Relaxed crystal structures

Hf2CN (P63/mmc), relaxed in r2SCAN:
{"group": "P6_3/mmc", "cell": {"a": 3.228, "c": 21.357}, "sites": [["Hf", "2a", 0, 0, 0], ["Hf", "4f", "2/3", "1/3", 0.125], ["Hf", "2c", "1/3", "2/3", 0.25], ["C", "4f", "1/3", "2/3", 0.0639], ["N", "4e", 0, 0, 0.1861]]}
